Relaxed structures: P63/mcm Ti5Si3(10-10) on Fm-3m PtIn2(110)

3 cells of Ti5Si3(10-10) on 4 of PtIn2(110), with [1-213] along [1-10]; the film is strained by +2.2% and −0.9% in the plane and +0.0% along its normal. The learned potential PET-MAD placed the film on the substrate, for up to three pairs of terminations. DFT then relaxed up to 6 Å on each side of the interface, with the rest of the substrate held and the rest of the film rigid, and the same atoms of each slab alone.

The interface (48 In, 24 Pt, 36 Si and 60 Ti atoms), relaxed in r2SCAN+rVV10:
168
Lattice="9.0322 0 0 0 12.7735 0 0 0 38.4" pbc="T T F"
In 4.514 1.643 7.033
In 9.03 1.643 7.033
In 4.514 4.732 7.034
In 9.03 4.732 7.034
In 4.514 8.03 7.033
In 9.03 8.03 7.033
In 4.514 11.118 7.034
In 9.03 11.118 7.034
Pt 2.256 3.189 7.147
Pt 6.772 3.189 7.147
Pt 2.256 9.576 7.147
Pt 6.772 9.576 7.147
In 2.257 1.582 9.322
In 6.773 1.582 9.322
In 2.259 4.801 9.316
In 6.775 4.801 9.316
Pt 4.515 6.383 9.275
Pt 9.031 6.383 9.275
In 2.257 7.969 9.322
In 6.773 7.969 9.322
In 2.259 11.187 9.316
In 6.775 11.187 9.316
Pt 4.515 12.77 9.275
Pt 9.031 12.77 9.275
In 0 1.597 11.549
In 4.516 1.597 11.549
Pt 2.258 3.193 11.549
Pt 6.774 3.193 11.549
In 0 4.79 11.549
In 4.516 4.79 11.549
In 0 7.983 11.549
In 4.516 7.983 11.549
Pt 2.258 9.58 11.549
Pt 6.774 9.58 11.549
In 0 11.177 11.549
In 4.516 11.177 11.549
In 2.219 1.603 13.797
In 6.781 1.593 13.813
In 2.203 4.765 13.835
In 6.82 4.777 13.823
Pt 4.524 6.413 13.753
Pt 9.011 6.378 13.835
In 2.248 7.938 13.765
In 6.768 8.014 13.811
In 2.277 11.167 13.801
In 6.756 11.207 13.81
Pt -0.001 12.76 13.756
Pt 4.498 12.765 13.769
In 4.467 1.589 15.928
In 4.518 4.839 15.864
In 8.908 8.017 16.034
Pt 2.297 9.49 15.997
In 0.101 11.154 16.003
In 8.966 1.46 16.062
Pt 2.197 3.157 16.096
Pt 6.771 3.162 16.058
In 4.605 7.972 16.1
Pt 6.74 9.733 16.072
In 4.475 11.315 16.203
In 0.031 4.856 16.29
In 2.153 7.248 17.649
In 6.637 4.944 18.146
In 6.787 8.05 18.182
In 3.717 3.717 18.308
Pt 3.508 0.661 18.371
In 6.251 1.779 18.405
In 7.12 11.233 18.368
Pt 0.659 12.439 18.383
In 2.671 10.583 18.485
In 1.086 2.413 18.567
Pt 4.432 6.551 18.821
Pt 8.938 6.423 18.855
Ti 2.064 4.971 20.242
Ti 5.132 9.166 20.233
Ti 5.017 12.406 20.188
Ti 8.186 0.634 20.255
Ti 8.144 3.859 20.305
Ti 2.087 8.146 20.339
Ti 0.586 10.816 20.633
Ti 2.117 0.128 20.666
Ti 3.639 2.227 20.689
Ti 5.159 4.398 20.693
Ti 6.638 6.527 20.66
Ti 8.132 8.639 20.654
Si 6.197 2.05 21.144
Si 7.027 10.981 21.097
Si 1.105 2.51 21.229
Si 0.159 6.301 21.206
Si 4.037 6.743 21.153
Si 3.178 10.574 21.153
Si 4.034 0.36 22.479
Si 3.194 4.16 22.453
Si 7.067 4.661 22.488
Si 6.191 8.403 22.463
Si 0.987 8.908 22.48
Si 0.205 12.676 22.492
Ti 6.634 0.13 22.838
Ti 8.14 2.263 22.849
Ti 3.602 8.666 22.838
Ti 5.126 10.779 22.848
Ti 0.608 4.399 22.872
Ti 2.108 6.535 22.852
Ti 5.106 2.812 23.438
Ti 5.121 5.985 23.396
Ti 8.116 7.085 23.427
Ti 8.119 10.252 23.415
Ti 2.103 11.323 23.441
Ti 2.141 1.707 23.483
Ti 4.364 0.146 25.002
Ti 8.892 0.128 25.005
Si 6.733 1.662 25
Si 0.492 2.871 25.012
Ti 2.874 4.393 24.992
Ti 7.368 4.409 25.006
Si 0.71 5.931 25.008
Si 3.51 7.137 24.999
Ti 1.342 8.677 24.997
Ti 5.881 8.651 24.995
Si 3.726 10.181 25.006
Si 6.519 11.391 25.005
Ti 2.103 1.737 26.632
Ti 5.127 2.807 26.63
Ti 5.113 5.995 26.632
Ti 8.137 7.065 26.63
Ti 8.124 10.252 26.632
Ti 2.116 11.322 26.63
Ti 6.626 0.143 27.138
Ti 8.13 2.272 27.137
Ti 0.604 4.401 27.138
Ti 2.108 6.53 27.137
Ti 3.615 8.659 27.138
Ti 5.119 10.788 27.137
Si 4.048 0.373 27.533
Si 3.182 4.173 27.532
Si 7.059 4.631 27.533
Si 6.193 8.431 27.532
Si 1.038 8.889 27.533
Si 0.172 12.688 27.532
Si 6.205 2.036 28.909
Si 1.021 2.507 28.907
Si 0.184 6.294 28.909
Si 4.032 6.765 28.907
Si 3.195 10.552 28.909
Si 7.042 11.023 28.907
Ti 2.109 0.143 29.296
Ti 3.613 2.273 29.295
Ti 5.12 4.401 29.296
Ti 6.623 6.531 29.295
Ti 8.13 8.659 29.296
Ti 0.602 10.789 29.295
Ti 8.14 0.664 29.841
Ti 8.122 3.877 29.842
Ti 2.119 4.921 29.841
Ti 2.1 8.135 29.842
Ti 5.129 9.179 29.841
Ti 5.111 12.393 29.842
Ti 1.426 2.22 31.335
Ti 5.803 2.33 31.337
Ti 4.437 6.478 31.335
Ti 8.813 6.588 31.337
Ti 7.448 10.736 31.335
Ti 2.792 10.846 31.337
Si 3.538 0.738 31.434
Si 3.692 3.812 31.435
Si 6.549 4.996 31.434
Si 6.703 8.07 31.435
Si 0.527 9.254 31.434
Si 0.681 12.328 31.435

The strained slab of P63/mcm Ti5Si3(10-10) alone (36 Si and 60 Ti atoms), relaxed in r2SCAN+rVV10:
96
Lattice="9.0322 0 0 0 12.7735 0 0 0 25.6" pbc="T T F"
Ti 8.235 0.604 7.306
Ti 8.008 3.942 7.307
Ti 2.213 4.862 7.306
Ti 1.986 8.2 7.307
Ti 5.224 9.12 7.306
Ti 4.997 12.458 7.307
Si 6.188 2.041 7.63
Si 1.022 2.505 7.631
Si 0.166 6.298 7.63
Si 4.033 6.763 7.631
Si 3.177 10.556 7.631
Si 7.044 11.021 7.631
Ti 2.099 0.143 7.763
Ti 3.605 2.272 7.753
Ti 5.11 4.401 7.763
Ti 6.615 6.53 7.753
Ti 8.121 8.659 7.763
Ti 0.594 10.788 7.753
Si 4.001 0.4 9.501
Si 3.208 4.145 9.5
Si 7.012 4.658 9.501
Si 6.218 8.402 9.5
Si 0.991 8.916 9.501
Si 0.197 12.66 9.5
Ti 6.615 0.144 9.675
Ti 8.121 2.272 9.671
Ti 0.594 4.401 9.675
Ti 2.099 6.53 9.671
Ti 3.605 8.659 9.675
Ti 5.11 10.788 9.671
Ti 2.041 1.774 10.238
Ti 5.168 2.771 10.237
Ti 5.052 6.031 10.238
Ti 8.179 7.029 10.237
Ti 8.063 10.289 10.238
Ti 2.157 11.287 10.237
Ti 4.362 0.143 11.938
Ti 8.868 0.144 11.938
Si 6.73 1.668 11.882
Si 0.479 2.877 11.882
Ti 2.846 4.402 11.938
Ti 7.373 4.401 11.938
Si 0.709 5.926 11.882
Si 3.489 7.135 11.882
Ti 1.352 8.659 11.938
Ti 5.857 8.66 11.938
Si 3.72 10.184 11.882
Si 6.5 11.393 11.882
Ti 2.092 1.738 13.527
Ti 5.116 2.808 13.524
Ti 5.103 5.996 13.527
Ti 8.127 7.066 13.524
Ti 8.114 10.254 13.527
Ti 2.106 11.324 13.524
Ti 6.615 0.144 14.032
Ti 8.119 2.273 14.032
Ti 0.594 4.402 14.032
Ti 2.098 6.531 14.032
Ti 3.604 8.66 14.032
Ti 5.109 10.789 14.032
Si 4.038 0.374 14.427
Si 3.172 4.174 14.426
Si 7.048 4.632 14.427
Si 6.183 8.432 14.426
Si 1.027 8.89 14.427
Si 0.161 12.69 14.426
Si 6.195 2.037 15.803
Si 1.01 2.508 15.802
Si 0.173 6.295 15.803
Si 4.021 6.766 15.802
Si 3.184 10.553 15.803
Si 7.032 11.024 15.802
Ti 2.098 0.144 16.19
Ti 3.602 2.274 16.189
Ti 5.109 4.402 16.19
Ti 6.613 6.532 16.189
Ti 8.12 8.66 16.19
Ti 0.592 10.79 16.189
Ti 8.13 0.665 16.735
Ti 8.111 3.878 16.736
Ti 2.108 4.923 16.735
Ti 2.09 8.136 16.736
Ti 5.119 9.18 16.735
Ti 5.1 12.394 16.736
Ti 1.416 2.221 18.229
Ti 5.792 2.331 18.231
Ti 4.426 6.479 18.229
Ti 8.803 6.589 18.231
Ti 7.437 10.737 18.229
Ti 2.781 10.847 18.231
Si 3.527 0.74 18.329
Si 3.682 3.814 18.329
Si 6.538 4.997 18.329
Si 6.692 8.071 18.329
Si 0.517 9.255 18.329
Si 0.671 12.329 18.329

The interface (48 In, 24 Pt, 36 Si and 60 Ti atoms), relaxed in r2SCAN+rVV10:
168
Lattice="9.0322 0 0 0 12.7735 0 0 0 38.4" pbc="T T F"
In 4.514 1.643 6.849
In 9.03 1.643 6.849
In 4.514 8.03 6.849
In 9.03 8.03 6.849
In 4.514 4.732 6.851
In 9.03 4.732 6.851
In 4.514 11.118 6.851
In 9.03 11.118 6.851
Pt 2.256 3.189 6.963
Pt 6.772 3.189 6.963
Pt 2.256 9.576 6.963
Pt 6.772 9.576 6.963
In 2.257 1.582 9.138
In 6.773 1.582 9.138
In 2.259 4.801 9.133
In 6.775 4.801 9.133
Pt 4.515 6.383 9.091
Pt 9.031 6.383 9.091
In 2.257 7.969 9.138
In 6.773 7.969 9.138
In 2.259 11.187 9.133
In 6.775 11.187 9.133
Pt 4.515 12.77 9.091
Pt 9.031 12.77 9.091
In 0 1.597 11.366
In 4.516 1.597 11.366
Pt 2.258 3.193 11.366
Pt 6.774 3.193 11.366
In 0 4.79 11.366
In 4.516 4.79 11.366
In 0 7.983 11.366
In 4.516 7.983 11.366
Pt 2.258 9.58 11.366
Pt 6.774 9.58 11.366
In 0 11.177 11.366
In 4.516 11.177 11.366
Pt 4.523 0 13.597
Pt 9.009 0.023 13.606
In 2.256 1.59 13.628
In 6.765 1.615 13.638
In 2.266 4.775 13.636
In 6.775 4.801 13.625
Pt 0.022 6.367 13.605
Pt 4.508 6.39 13.596
In 6.789 7.947 13.6
In 2.259 7.99 13.616
In 2.242 11.217 13.597
In 6.771 11.173 13.614
Pt 6.852 9.516 15.811
Pt 2.177 9.65 15.808
In 4.519 1.507 15.893
In 9.01 1.629 15.91
Pt 2.316 3.159 15.869
Pt 6.714 3.234 15.867
In 0.021 4.763 15.909
In 4.51 4.887 15.893
In 0.061 7.857 15.896
In 4.519 8.014 15.855
In 4.51 11.154 15.858
In 8.966 11.309 15.895
In 6.558 1.633 18.05
In 2.37 1.475 18.064
In 2.471 4.766 18.052
In 6.66 4.922 18.058
In 7.043 7.988 18.102
In 2.173 8.203 18.063
In 6.855 10.973 18.062
In 1.982 11.186 18.095
Pt 4.443 6.677 18.26
Pt 4.586 12.495 18.263
Pt 8.927 0.292 18.379
Pt 0.102 6.108 18.374
Si 2.626 3.039 20.213
Si 6.391 3.358 20.21
Si 0.371 7.73 20.174
Si 8.646 11.44 20.177
Si 5.619 7.219 20.255
Ti 4.506 9.582 20.311
Si 3.398 11.945 20.252
Ti 9.023 3.193 20.376
Ti 7.58 1.071 20.623
Ti 1.43 5.322 20.624
Ti 3.033 7.415 20.588
Ti 5.981 11.747 20.59
Ti 1.405 0.612 20.945
Ti 4.551 1.53 20.866
Ti 4.466 4.862 20.882
Ti 7.612 5.778 20.928
Ti 7.44 9.157 20.915
Ti 1.579 10.007 20.902
Si 6.068 0.513 22.647
Si 8.976 1.784 22.647
Si 0.03 4.611 22.645
Si 2.938 5.882 22.649
Si 3.185 9.048 22.61
Si 5.822 10.118 22.611
Ti 2.278 3.181 22.678
Ti 6.728 3.212 22.678
Ti 0.719 7.418 22.654
Ti 5.265 7.403 22.68
Ti 8.287 11.748 22.655
Ti 3.741 11.764 22.68
Ti 7.502 9.054 24.244
Ti 1.502 10.115 24.241
Ti 1.482 0.539 24.265
Ti 4.503 1.613 24.278
Ti 4.501 4.783 24.28
Ti 7.522 5.857 24.263
Ti 7.522 1.07 24.749
Ti 1.483 5.326 24.749
Ti 2.998 7.46 24.748
Ti 6.006 11.709 24.747
Ti 9.018 3.198 24.824
Ti 4.502 9.585 24.802
Si 2.568 2.967 25.17
Si 6.436 3.428 25.172
Si 5.579 7.225 25.17
Si 0.414 7.686 25.172
Si 8.59 11.483 25.17
Si 3.425 11.944 25.172
Si 5.58 0.84 26.555
Si 0.414 1.298 26.556
Si 8.59 5.098 26.555
Si 3.425 5.556 26.556
Si 2.569 9.356 26.555
Si 6.435 9.814 26.556
Ti 2.997 1.07 26.942
Ti 4.501 3.2 26.94
Ti 6.008 5.327 26.942
Ti 7.512 7.458 26.94
Ti 9.019 9.585 26.942
Ti 1.49 11.715 26.94
Ti 7.512 2.663 27.457
Ti 1.491 3.727 27.456
Ti 1.49 6.921 27.457
Ti 4.502 7.984 27.456
Ti 4.501 11.179 27.457
Ti 7.512 12.242 27.456
Ti 5.292 1.042 29.044
Ti 0.702 1.098 29.045
Ti 8.303 5.3 29.044
Ti 3.713 5.356 29.045
Ti 2.282 9.558 29.044
Ti 6.723 9.614 29.045
Si 3.089 2.607 29.075
Si 5.918 3.794 29.075
Si 6.099 6.865 29.075
Si 8.929 8.052 29.075
Si 0.078 11.123 29.075
Si 2.907 12.31 29.075
Ti 7.499 2.688 30.735
Ti 1.516 3.722 30.735
Ti 1.478 6.945 30.735
Ti 4.527 7.98 30.735
Ti 4.488 11.203 30.735
Ti 7.538 12.238 30.735
Ti 2.997 1.075 31.179
Ti 4.502 3.203 31.185
Ti 6.007 5.332 31.179
Ti 7.512 7.461 31.185
Ti 9.018 9.59 31.179
Ti 1.491 11.719 31.185
Si 5.56 0.864 31.584
Si 0.44 1.29 31.584
Si 8.57 5.122 31.584
Si 3.451 5.547 31.584
Si 2.549 9.38 31.584
Si 6.462 9.805 31.584

The strained slab of P63/mcm Ti5Si3(10-10) alone (36 Si and 60 Ti atoms), relaxed in r2SCAN+rVV10:
96
Lattice="9.0322 0 0 0 12.7735 0 0 0 25.6" pbc="T T F"
Si 2.556 2.975 7.066
Si 6.443 3.426 7.065
Si 5.567 7.233 7.066
Si 0.421 7.684 7.065
Si 8.579 11.49 7.065
Si 3.433 11.941 7.065
Ti 7.51 1.071 7.456
Ti 9.016 3.199 7.456
Ti 1.488 5.33 7.456
Ti 2.993 7.456 7.455
Ti 4.499 9.587 7.456
Ti 6.006 11.715 7.455
Ti 1.476 0.55 7.926
Ti 4.513 1.592 7.927
Ti 4.487 4.808 7.928
Ti 7.524 5.85 7.926
Ti 7.497 9.066 7.926
Ti 1.503 10.107 7.926
Si 6.092 0.479 9.567
Si 8.928 1.659 9.567
Ti 2.249 3.192 9.607
Ti 6.748 3.205 9.608
Si 0.07 4.738 9.567
Si 2.906 5.918 9.568
Ti 0.725 7.463 9.607
Ti 5.261 7.45 9.607
Si 3.08 8.995 9.567
Si 5.918 10.176 9.567
Ti 3.736 11.72 9.608
Ti 8.272 11.707 9.607
Ti 1.483 0.536 11.207
Ti 4.503 1.603 11.207
Ti 4.494 4.793 11.208
Ti 7.513 5.86 11.207
Ti 7.505 9.051 11.207
Ti 1.492 10.118 11.207
Ti 7.51 1.069 11.711
Ti 9.014 3.198 11.708
Ti 1.488 5.327 11.711
Ti 2.993 7.456 11.709
Ti 4.499 9.585 11.71
Ti 6.004 11.714 11.709
Si 2.565 2.967 12.109
Si 6.432 3.428 12.11
Si 5.575 7.225 12.109
Si 0.41 7.686 12.11
Si 8.586 11.483 12.109
Si 3.421 11.944 12.11
Si 5.576 0.84 13.494
Si 0.41 1.298 13.494
Si 8.586 5.098 13.494
Si 3.421 5.556 13.494
Si 2.565 9.356 13.494
Si 6.431 9.814 13.494
Ti 2.993 1.069 13.881
Ti 4.497 3.2 13.878
Ti 6.004 5.327 13.881
Ti 7.508 7.457 13.878
Ti 9.015 9.585 13.881
Ti 1.487 11.715 13.878
Ti 7.508 2.663 14.395
Ti 1.487 3.727 14.394
Ti 1.486 6.921 14.395
Ti 4.498 7.984 14.394
Ti 4.497 11.179 14.395
Ti 7.508 12.242 14.394
Ti 5.288 1.042 15.982
Ti 0.698 1.098 15.983
Si 3.085 2.607 16.013
Si 5.914 3.794 16.013
Ti 8.299 5.3 15.982
Ti 3.709 5.356 15.983
Si 6.096 6.865 16.013
Si 8.925 8.052 16.013
Ti 2.278 9.558 15.982
Ti 6.72 9.614 15.983
Si 0.074 11.123 16.013
Si 2.903 12.31 16.013
Ti 7.495 2.687 17.673
Ti 1.512 3.722 17.673
Ti 1.474 6.945 17.673
Ti 4.523 7.98 17.673
Ti 4.484 11.203 17.673
Ti 7.534 12.237 17.673
Ti 2.993 1.075 18.117
Ti 4.498 3.203 18.124
Ti 6.003 5.332 18.117
Ti 7.508 7.461 18.124
Ti 9.014 9.59 18.117
Ti 1.487 11.719 18.124
Si 5.556 0.864 18.522
Si 0.436 1.289 18.522
Si 8.567 5.122 18.522
Si 3.447 5.547 18.522
Si 2.545 9.38 18.522
Si 6.458 9.805 18.522

The interface (48 In, 24 Pt, 36 Si and 60 Ti atoms), relaxed in r2SCAN+rVV10:
168
Lattice="9.0322 0 0 0 12.7735 0 0 0 38.4" pbc="T T F"
In 4.514 1.643 7.039
In 9.03 1.643 7.039
In 4.514 4.732 7.04
In 9.03 4.732 7.04
In 4.514 8.03 7.039
In 9.03 8.03 7.039
In 4.514 11.118 7.04
In 9.03 11.118 7.04
Pt 2.256 3.189 7.152
Pt 6.772 3.189 7.152
Pt 2.256 9.576 7.152
Pt 6.772 9.576 7.152
In 2.257 1.582 9.327
In 6.773 1.582 9.327
In 2.259 4.801 9.322
In 6.775 4.801 9.322
Pt 4.515 6.383 9.28
Pt 9.031 6.383 9.28
In 2.257 7.969 9.327
In 6.773 7.969 9.327
In 2.259 11.187 9.322
In 6.775 11.187 9.322
Pt 4.515 12.77 9.28
Pt 9.031 12.77 9.28
In 0 1.597 11.555
In 4.516 1.597 11.555
Pt 2.258 3.193 11.555
Pt 6.774 3.193 11.555
In 0 4.79 11.555
In 4.516 4.79 11.555
In 0 7.983 11.555
In 4.516 7.983 11.555
Pt 2.258 9.58 11.555
Pt 6.774 9.58 11.555
In 0 11.177 11.555
In 4.516 11.177 11.555
In 2.257 1.569 13.794
In 6.769 1.59 13.83
In 2.269 4.841 13.756
In 6.764 4.785 13.813
Pt 0.003 6.381 13.785
Pt 4.518 6.39 13.803
In 6.759 7.934 13.752
In 2.285 7.993 13.82
In 2.26 11.167 13.847
In 6.774 11.195 13.801
Pt 0.001 12.77 13.785
Pt 4.513 12.765 13.825
Pt 2.241 3.253 15.915
Pt 6.788 9.515 15.925
In 0.071 7.99 15.975
In 4.5 1.573 16.095
In 9.006 1.577 16.057
Pt 6.763 3.193 16.101
In 4.592 4.828 16.095
In 8.953 4.832 16.068
In 4.447 7.939 16.138
Pt 2.26 9.572 16.145
In 0.026 11.217 16.074
In 4.52 11.182 16.104
In 2.204 5.058 17.932
In 6.941 7.686 17.939
In 2.207 1.748 18.11
In 6.813 11.013 18.121
In 6.596 1.515 18.302
Pt 9.024 0.004 18.41
In 2.449 11.233 18.364
Pt 4.564 6.369 18.48
In 6.957 4.387 18.629
In 1.837 8.374 18.684
Pt 4.511 0.019 18.97
Pt 9.027 6.236 19.189
Si 1.66 3.621 20.291
Si 4.456 4.766 20.284
Si 4.548 8.022 20.255
Si 7.319 9.171 20.28
Si 1.306 0.533 20.383
Ti 3.864 2.079 20.417
Ti 8.317 2.207 20.435
Ti 0.651 10.632 20.443
Ti 5.129 10.728 20.419
Si 7.68 12.301 20.382
Ti 2.304 6.309 20.474
Ti 6.731 6.464 20.471
Ti 9.006 7.995 21.844
Ti 5.992 0.576 21.892
Ti 6.022 3.721 21.919
Ti 9.024 4.805 21.867
Ti 2.972 9.069 21.893
Ti 2.995 12.227 21.887
Ti 1.501 2.127 22.421
Ti 2.994 4.27 22.417
Ti 4.501 6.4 22.399
Ti 5.997 8.532 22.414
Ti 7.489 10.676 22.412
Ti 9.014 0.013 22.528
Si 4.078 1.917 22.887
Si 7.954 2.393 22.885
Si 7.09 6.168 22.891
Si 1.908 6.636 22.886
Si 1.04 10.402 22.881
Si 4.911 10.88 22.884
Si 1.938 0.261 24.231
Si 1.059 4.038 24.208
Si 4.926 4.501 24.217
Si 4.068 8.3 24.211
Si 7.936 8.758 24.2
Si 7.056 12.538 24.23
Ti 4.496 0.012 24.628
Ti 6.013 2.139 24.625
Ti 7.511 4.275 24.63
Ti 9.016 6.4 24.62
Ti 1.483 8.526 24.627
Ti 2.98 10.659 24.623
Ti 3.004 2.68 25.149
Ti 5.99 10.118 25.144
Ti 9.011 1.6 25.16
Ti 2.988 5.866 25.151
Ti 6.006 6.934 25.15
Ti 9.015 11.197 25.16
Ti 2.224 0.036 26.757
Si 4.609 1.531 26.756
Si 7.397 2.753 26.756
Ti 0.75 4.244 26.756
Ti 5.235 4.294 26.757
Si 7.619 5.789 26.756
Si 1.376 7.011 26.756
Ti 3.76 8.502 26.756
Ti 8.245 8.552 26.757
Si 1.598 10.047 26.756
Si 4.387 11.269 26.756
Ti 6.771 12.76 26.756
Ti 8.995 1.62 28.351
Ti 3.014 2.663 28.354
Ti 2.973 5.878 28.351
Ti 6.024 6.921 28.354
Ti 5.984 10.136 28.351
Ti 0.003 11.179 28.354
Ti 4.499 0.013 28.931
Ti 6.003 2.142 28.932
Ti 7.51 4.27 28.931
Ti 9.013 6.4 28.932
Ti 1.488 8.528 28.931
Ti 2.992 10.658 28.932
Si 1.894 0.262 29.22
Si 1.083 4.024 29.221
Si 4.904 4.52 29.22
Si 4.094 8.282 29.221
Si 7.915 8.777 29.22
Si 7.105 12.54 29.221
Si 4.081 1.906 30.787
Si 7.93 2.377 30.782
Si 7.092 6.164 30.787
Si 1.909 6.635 30.782
Si 1.07 10.422 30.787
Si 4.92 10.893 30.782
Ti 9.014 0.013 30.976
Ti 1.489 2.141 30.977
Ti 2.992 4.27 30.976
Ti 4.5 6.399 30.977
Ti 6.003 8.528 30.976
Ti 7.51 10.657 30.977
Ti 6.081 0.488 31.408
Ti 5.927 3.794 31.407
Ti 0.06 4.746 31.408
Ti 8.938 8.052 31.407
Ti 3.071 9.004 31.408
Ti 2.917 12.31 31.407

The strained slab of P63/mcm Ti5Si3(10-10) alone (36 Si and 60 Ti atoms), relaxed in r2SCAN+rVV10:
96
Lattice="9.0322 0 0 0 12.7735 0 0 0 25.6" pbc="T T F"
Si 1.392 0.632 7.225
Si 1.585 3.642 7.225
Si 4.403 4.89 7.225
Si 4.596 7.9 7.225
Si 7.414 9.148 7.225
Si 7.607 12.158 7.225
Ti 8.296 2.102 7.335
Ti 3.714 2.172 7.334
Ti 2.275 6.36 7.335
Ti 6.724 6.43 7.334
Ti 5.285 10.618 7.335
Ti 0.703 10.688 7.334
Ti 6.021 0.53 8.836
Ti 5.989 3.744 8.836
Ti -0.001 4.788 8.836
Ti 9 8.001 8.836
Ti 3.01 9.046 8.836
Ti 2.978 12.259 8.836
Ti 9.016 0.008 9.367
Ti 1.489 2.137 9.382
Ti 2.994 4.266 9.367
Ti 4.5 6.395 9.382
Ti 6.005 8.524 9.367
Ti 7.51 10.653 9.382
Si 4.086 1.9 9.769
Si 7.923 2.373 9.77
Si 7.097 6.158 9.769
Si 1.902 6.631 9.77
Si 1.075 10.416 9.769
Si 4.913 10.889 9.77
Si 1.911 0.239 11.155
Si 1.066 4.035 11.154
Si 4.922 4.497 11.155
Si 4.077 8.293 11.154
Si 7.933 8.754 11.155
Si 7.088 12.551 11.154
Ti 4.5 0.008 11.54
Ti 6.005 2.137 11.541
Ti 7.51 4.266 11.54
Ti 9.015 6.395 11.541
Ti 1.489 8.524 11.54
Ti 2.994 10.653 11.541
Ti 9.006 1.604 12.067
Ti 3.004 2.67 12.067
Ti 2.984 5.862 12.067
Ti 6.015 6.928 12.067
Ti 5.995 10.12 12.067
Ti 9.025 11.185 12.067
Ti 2.226 0.031 13.679
Si 4.611 1.526 13.679
Si 7.399 2.748 13.678
Ti 0.752 4.239 13.679
Ti 5.237 4.289 13.679
Si 7.621 5.784 13.679
Si 1.378 7.006 13.678
Ti 3.763 8.497 13.679
Ti 8.247 8.547 13.679
Si 1.6 10.042 13.679
Si 4.389 11.264 13.678
Ti 6.773 12.755 13.679
Ti 8.997 1.615 15.274
Ti 3.016 2.658 15.276
Ti 2.975 5.873 15.274
Ti 6.026 6.916 15.276
Ti 5.986 10.131 15.274
Ti 0.005 11.174 15.276
Ti 4.501 0.008 15.854
Ti 6.005 2.137 15.855
Ti 7.512 4.265 15.854
Ti 9.015 6.395 15.855
Ti 1.49 8.523 15.854
Ti 2.994 10.652 15.855
Si 1.896 0.257 16.143
Si 1.085 4.019 16.143
Si 4.907 4.515 16.143
Si 4.096 8.277 16.143
Si 7.917 8.772 16.143
Si 7.107 12.535 16.143
Si 4.083 1.901 17.71
Si 7.932 2.372 17.705
Si 7.094 6.159 17.71
Si 1.911 6.63 17.705
Si 1.072 10.417 17.71
Si 4.921 10.888 17.705
Ti 9.016 0.007 17.899
Ti 1.491 2.136 17.899
Ti 2.994 4.265 17.899
Ti 4.502 6.394 17.899
Ti 6.005 8.523 17.899
Ti 7.512 10.652 17.899
Ti 6.083 0.483 18.331
Ti 5.929 3.789 18.33
Ti 0.062 4.741 18.331
Ti 8.94 8.047 18.33
Ti 3.073 8.999 18.331
Ti 2.918 12.305 18.33
